Relaxed structures from a DFT study of the reaction PH3(g) → PH2* + H* (dissociative adsorption) at the two atoms of one dimer (bare Ge and bare Ge) on otherwise H-covered Ge(001)-2×1

They can include metastable forms and reference structures, such as a clean host or a free molecule. Learned potentials proposed many of the starting structures, and made any amorphous part.

A slab (Ge112H49P), relaxed in r2SCAN+rVV10 with the first 64 atoms held:
162
Lattice="16.001 0 0 0 16.001 0 0 0 25" pbc="T T F"
H 2 0.829 6
H 6 0.829 6
H 10.001 0.829 6
H 14.001 0.829 6
H 2 3.171 6
H 6 3.171 6
H 10.001 3.171 6
H 14.001 3.171 6
H 2 4.829 6
H 6 4.829 6
H 10.001 4.829 6
H 14.001 4.829 6
H 2 7.171 6
H 6 7.171 6
H 10.001 7.171 6
H 14.001 7.171 6
H 2 8.83 6
H 6 8.83 6
H 10.001 8.83 6
H 14.001 8.83 6
H 2 11.172 6
H 6 11.172 6
H 10.001 11.172 6
H 14.001 11.172 6
H 2 12.83 6
H 6 12.83 6
H 10.001 12.83 6
H 14.001 12.83 6
H 2 15.172 6
H 6 15.172 6
H 10.001 15.172 6
H 14.001 15.172 6
Ge 2 2 7
Ge 6 2 7
Ge 10.001 2 7
Ge 14.001 2 7
Ge 2 6 7
Ge 6 6 7
Ge 10.001 6 7
Ge 14.001 6 7
Ge 2 10.001 7
Ge 6 10.001 7
Ge 10.001 10.001 7
Ge 14.001 10.001 7
Ge 2 14.001 7
Ge 6 14.001 7
Ge 10.001 14.001 7
Ge 14.001 14.001 7
Ge 0 2 8.414
Ge 4 2 8.414
Ge 8.001 2 8.414
Ge 12.001 2 8.414
Ge 0 6 8.414
Ge 4 6 8.414
Ge 8.001 6 8.414
Ge 12.001 6 8.414
Ge 0 10.001 8.414
Ge 4 10.001 8.414
Ge 8.001 10.001 8.414
Ge 12.001 10.001 8.414
Ge 0 14.001 8.414
Ge 4 14.001 8.414
Ge 8.001 14.001 8.414
Ge 12.001 14.001 8.414
Ge 4.032 0 9.823
Ge 7.972 0 9.823
Ge 12.034 0 9.822
Ge 15.969 0 9.821
Ge 4.028 4 9.821
Ge 7.974 4.001 9.824
Ge 12.036 3.999 9.822
Ge 15.964 4.002 9.825
Ge 4.026 8 9.82
Ge 7.974 8.001 9.82
Ge 12.036 8 9.824
Ge 15.962 8.001 9.822
Ge 4.028 12.001 9.821
Ge 7.974 12 9.824
Ge 12.036 12.001 9.822
Ge 15.964 12 9.824
Ge 2 0 11.148
Ge 1.997 4 11.148
Ge 1.995 8.001 11.146
Ge 10.002 8 11.149
Ge 1.997 12.001 11.148
Ge 10.003 0 11.15
Ge 10.007 4 11.152
Ge 10.007 12.001 11.152
Ge 6.003 0 11.321
Ge 14.002 0 11.32
Ge 6 3.994 11.313
Ge 13.997 4.009 11.329
Ge 6 8.001 11.307
Ge 14.002 8 11.329
Ge 5.999 12.007 11.313
Ge 13.997 11.992 11.329
Ge 1.999 2 12.512
Ge 10.007 2 12.513
Ge 1.991 6.001 12.51
Ge 10.042 6.002 12.516
Ge 1.991 10 12.51
Ge 10.041 9.998 12.516
Ge 1.999 14.001 12.511
Ge 10.007 14.001 12.513
Ge 6.003 2 12.784
Ge 13.998 2.001 12.779
Ge 5.987 6.001 12.764
Ge 13.967 6.006 12.801
Ge 5.987 10 12.763
Ge 13.968 9.995 12.801
Ge 6.003 14.001 12.784
Ge 13.998 14 12.779
Ge 8.116 5.965 14.031
Ge 8.115 10.036 14.031
Ge 0.115 2.001 14.07
Ge 3.883 1.999 14.069
Ge 8.123 1.999 14.072
Ge 11.886 2.009 14.076
Ge 0.105 6.001 14.065
Ge 3.878 5.997 14.066
Ge 11.872 6.122 14.139
Ge 11.873 9.878 14.139
Ge 0.105 10.001 14.065
Ge 3.878 10.004 14.066
Ge 0.115 14.001 14.07
Ge 3.882 14.002 14.069
Ge 8.123 14.002 14.072
Ge 11.886 13.992 14.077
Ge 8.972 8.001 15.126
Ge 0.751 0 15.33
Ge 3.246 0 15.332
Ge 8.762 0 15.334
Ge 11.258 0 15.331
Ge 0.747 4.004 15.328
Ge 3.243 3.998 15.329
Ge 8.787 3.997 15.324
Ge 11.285 4.039 15.309
Ge 0.741 8.001 15.328
Ge 3.238 8.001 15.319
Ge 0.747 11.998 15.328
Ge 3.243 12.003 15.329
Ge 8.787 12.004 15.325
Ge 11.285 11.961 15.309
Ge 11.462 8.001 15.781
H 0.219 -0.001 16.774
H 3.783 0.001 16.774
H 8.222 -0.001 16.776
H 11.784 0.001 16.778
H 0.22 4 16.774
H 3.783 4.006 16.772
H 8.225 4.021 16.762
H 11.772 3.993 16.771
H 0.224 8 16.778
H 3.781 8.001 16.767
H 0.22 11.999 16.774
H 3.783 11.997 16.771
H 8.225 11.979 16.762
H 11.772 12.009 16.771
H 6.352 7.983 17.111
P 7.761 7.993 17.19
H 7.984 6.91 18.064
H 7.972 9.081 18.059

A slab (Ge112H49P), relaxed in r2SCAN+rVV10 with the first 64 atoms held:
162
Lattice="16.001 0 0 0 16.001 0 0 0 25" pbc="T T F"
H 2 0.829 6
H 6 0.829 6
H 10.001 0.829 6
H 14.001 0.829 6
H 2 3.171 6
H 6 3.171 6
H 10.001 3.171 6
H 14.001 3.171 6
H 2 4.829 6
H 6 4.829 6
H 10.001 4.829 6
H 14.001 4.829 6
H 2 7.171 6
H 6 7.171 6
H 10.001 7.171 6
H 14.001 7.171 6
H 2 8.83 6
H 6 8.83 6
H 10.001 8.83 6
H 14.001 8.83 6
H 2 11.172 6
H 6 11.172 6
H 10.001 11.172 6
H 14.001 11.172 6
H 2 12.83 6
H 6 12.83 6
H 10.001 12.83 6
H 14.001 12.83 6
H 2 15.172 6
H 6 15.172 6
H 10.001 15.172 6
H 14.001 15.172 6
Ge 2 2 7
Ge 6 2 7
Ge 10.001 2 7
Ge 14.001 2 7
Ge 2 6 7
Ge 6 6 7
Ge 10.001 6 7
Ge 14.001 6 7
Ge 2 10.001 7
Ge 6 10.001 7
Ge 10.001 10.001 7
Ge 14.001 10.001 7
Ge 2 14.001 7
Ge 6 14.001 7
Ge 10.001 14.001 7
Ge 14.001 14.001 7
Ge 0 2 8.414
Ge 4 2 8.414
Ge 8.001 2 8.414
Ge 12.001 2 8.414
Ge 0 6 8.414
Ge 4 6 8.414
Ge 8.001 6 8.414
Ge 12.001 6 8.414
Ge 0 10.001 8.414
Ge 4 10.001 8.414
Ge 8.001 10.001 8.414
Ge 12.001 10.001 8.414
Ge 0 14.001 8.414
Ge 4 14.001 8.414
Ge 8.001 14.001 8.414
Ge 12.001 14.001 8.414
Ge 4.032 0 9.824
Ge 7.972 0 9.823
Ge 12.034 0 9.822
Ge 15.969 0 9.822
Ge 4.028 4 9.821
Ge 7.974 4.001 9.824
Ge 12.036 3.999 9.822
Ge 15.963 4.001 9.825
Ge 4.026 8 9.82
Ge 7.975 8.001 9.82
Ge 12.036 8 9.824
Ge 15.962 8.001 9.823
Ge 4.028 12.001 9.821
Ge 7.975 12 9.824
Ge 12.035 12.001 9.822
Ge 15.963 12 9.825
Ge 2 0 11.149
Ge 1.997 4 11.148
Ge 1.995 8.001 11.146
Ge 10.002 8 11.149
Ge 1.997 12.001 11.148
Ge 10.003 -0.001 11.151
Ge 10.007 3.999 11.152
Ge 10.007 11.999 11.153
Ge 6.003 0 11.32
Ge 14.002 0 11.32
Ge 6 3.994 11.313
Ge 13.997 4.009 11.33
Ge 6 8 11.306
Ge 14.001 8 11.33
Ge 5.999 12.008 11.313
Ge 13.997 11.991 11.33
Ge 1.998 2 12.512
Ge 10.007 1.999 12.514
Ge 1.991 6.001 12.51
Ge 10.042 6.001 12.515
Ge 1.991 10 12.511
Ge 10.041 9.996 12.518
Ge 1.998 14 12.512
Ge 10.007 14 12.514
Ge 6.002 2 12.784
Ge 13.997 2 12.779
Ge 5.988 6.001 12.764
Ge 13.967 6.005 12.801
Ge 5.986 10 12.763
Ge 13.967 9.995 12.802
Ge 6.002 14.001 12.784
Ge 13.997 14 12.78
Ge 8.117 5.967 14.03
Ge 8.114 10.036 14.033
Ge 0.114 2 14.07
Ge 3.882 1.998 14.07
Ge 8.122 1.999 14.071
Ge 11.886 2.008 14.078
Ge 0.104 6 14.065
Ge 3.878 5.996 14.065
Ge 11.872 6.121 14.139
Ge 11.872 9.877 14.142
Ge 0.104 10 14.065
Ge 3.878 10.004 14.066
Ge 0.114 14 14.07
Ge 3.882 14.002 14.07
Ge 8.122 14.002 14.072
Ge 11.885 13.991 14.077
Ge 8.973 8.001 15.13
Ge 0.75 0 15.331
Ge 3.245 0 15.332
Ge 8.761 0 15.334
Ge 11.257 -0.001 15.332
Ge 0.747 4.003 15.329
Ge 3.243 3.998 15.329
Ge 8.786 3.997 15.324
Ge 11.284 4.039 15.31
Ge 0.74 8 15.328
Ge 3.237 8 15.318
Ge 0.746 11.997 15.33
Ge 3.243 12.002 15.33
Ge 8.785 12.004 15.326
Ge 11.284 11.961 15.311
Ge 11.464 7.997 15.784
H 0.218 0 16.775
H 3.783 0 16.775
H 8.221 0 16.776
H 11.782 0 16.779
H 0.218 4.001 16.774
H 3.784 4.006 16.771
H 8.224 4.02 16.762
H 11.771 3.993 16.771
H 0.224 7.999 16.777
H 3.782 8 16.765
H 0.218 11.999 16.775
H 3.785 11.995 16.772
H 8.223 11.98 16.764
H 11.77 12.01 16.772
H 6.319 8.048 17.05
P 7.723 7.98 17.171
H 7.862 6.854 18.007
H 7.961 9.021 18.091

A slab (Ge112H49P), relaxed in r2SCAN+rVV10 with the first 64 atoms held:
162
Lattice="16.001 0 0 0 16.001 0 0 0 25" pbc="T T F"
H 2 0.829 6
H 6 0.829 6
H 10.001 0.829 6
H 14.001 0.829 6
H 2 3.171 6
H 6 3.171 6
H 10.001 3.171 6
H 14.001 3.171 6
H 2 4.829 6
H 6 4.829 6
H 10.001 4.829 6
H 14.001 4.829 6
H 2 7.171 6
H 6 7.171 6
H 10.001 7.171 6
H 14.001 7.171 6
H 2 8.83 6
H 6 8.83 6
H 10.001 8.83 6
H 14.001 8.83 6
H 2 11.172 6
H 6 11.172 6
H 10.001 11.172 6
H 14.001 11.172 6
H 2 12.83 6
H 6 12.83 6
H 10.001 12.83 6
H 14.001 12.83 6
H 2 15.172 6
H 6 15.172 6
H 10.001 15.172 6
H 14.001 15.172 6
Ge 2 2 7
Ge 6 2 7
Ge 10.001 2 7
Ge 14.001 2 7
Ge 2 6 7
Ge 6 6 7
Ge 10.001 6 7
Ge 14.001 6 7
Ge 2 10.001 7
Ge 6 10.001 7
Ge 10.001 10.001 7
Ge 14.001 10.001 7
Ge 2 14.001 7
Ge 6 14.001 7
Ge 10.001 14.001 7
Ge 14.001 14.001 7
Ge 0 2 8.414
Ge 4 2 8.414
Ge 8.001 2 8.414
Ge 12.001 2 8.414
Ge 0 6 8.414
Ge 4 6 8.414
Ge 8.001 6 8.414
Ge 12.001 6 8.414
Ge 0 10.001 8.414
Ge 4 10.001 8.414
Ge 8.001 10.001 8.414
Ge 12.001 10.001 8.414
Ge 0 14.001 8.414
Ge 4 14.001 8.414
Ge 8.001 14.001 8.414
Ge 12.001 14.001 8.414
Ge 4.032 0 9.824
Ge 7.971 0 9.823
Ge 12.034 0 9.822
Ge 15.97 0 9.821
Ge 4.027 4 9.821
Ge 7.969 4.001 9.823
Ge 12.034 4.001 9.823
Ge 15.963 4.002 9.826
Ge 4.027 8 9.82
Ge 7.974 8.001 9.82
Ge 12.043 8 9.821
Ge 15.966 8.001 9.823
Ge 4.027 12.001 9.821
Ge 7.969 12 9.823
Ge 12.034 12 9.824
Ge 15.963 11.999 9.826
Ge 2 0 11.149
Ge 10.003 0 11.149
Ge 1.997 4.001 11.149
Ge 10 3.995 11.149
Ge 1.998 8.001 11.149
Ge 10.008 8 11.14
Ge 1.997 12.001 11.149
Ge 10 12.005 11.15
Ge 6.003 0 11.321
Ge 14.004 0 11.32
Ge 5.997 3.993 11.315
Ge 13.996 4.009 11.331
Ge 6.001 8.001 11.308
Ge 14.006 8 11.331
Ge 5.997 12.008 11.315
Ge 13.997 11.992 11.331
Ge 1.999 2 12.512
Ge 10.006 1.998 12.514
Ge 1.997 6.001 12.513
Ge 10.047 6.006 12.51
Ge 1.998 10 12.513
Ge 10.046 9.993 12.512
Ge 1.999 14.001 12.512
Ge 10.006 14.003 12.514
Ge 6.002 2 12.786
Ge 14 2 12.781
Ge 5.986 6.002 12.765
Ge 13.978 6.007 12.804
Ge 5.986 9.999 12.765
Ge 13.979 9.994 12.803
Ge 6.002 14.001 12.786
Ge 14 14.001 12.78
Ge 8.109 5.964 14.042
Ge 8.108 10.037 14.044
Ge 0.117 2.001 14.072
Ge 3.882 1.999 14.072
Ge 8.122 2 14.073
Ge 11.887 2.008 14.074
Ge 0.112 6.001 14.068
Ge 3.88 5.999 14.075
Ge 11.877 6.109 14.137
Ge 11.878 9.892 14.138
Ge 0.112 10 14.068
Ge 3.88 10.002 14.075
Ge 0.117 14 14.072
Ge 3.882 14.002 14.072
Ge 8.122 14.002 14.073
Ge 11.888 13.994 14.074
Ge 9.055 8.001 15
Ge 0.752 0 15.332
Ge 3.247 0 15.334
Ge 8.761 0 15.336
Ge 11.257 0 15.332
Ge 0.75 4.003 15.332
Ge 3.246 3.998 15.334
Ge 8.791 3.996 15.328
Ge 11.286 4.034 15.314
Ge 0.746 8.001 15.331
Ge 3.241 8.001 15.332
Ge 0.75 11.998 15.331
Ge 3.246 12.004 15.334
Ge 8.791 12.006 15.328
Ge 11.287 11.968 15.314
Ge 11.467 8.001 15.767
H 6.541 6.951 16.715
H 6.548 9.016 16.704
H 0.218 -0.001 16.775
H 3.784 0 16.775
H 8.223 0 16.777
H 11.786 0.001 16.777
H 0.219 4.001 16.775
H 3.786 4.002 16.776
H 8.22 4.035 16.758
H 11.778 3.993 16.773
H 0.221 8 16.776
H 3.772 8.001 16.779
H 0.219 11.999 16.775
H 3.786 12 16.776
H 8.221 11.967 16.758
H 11.778 12.01 16.773
H 8.232 7.981 17.356
P 6.828 7.988 17.641
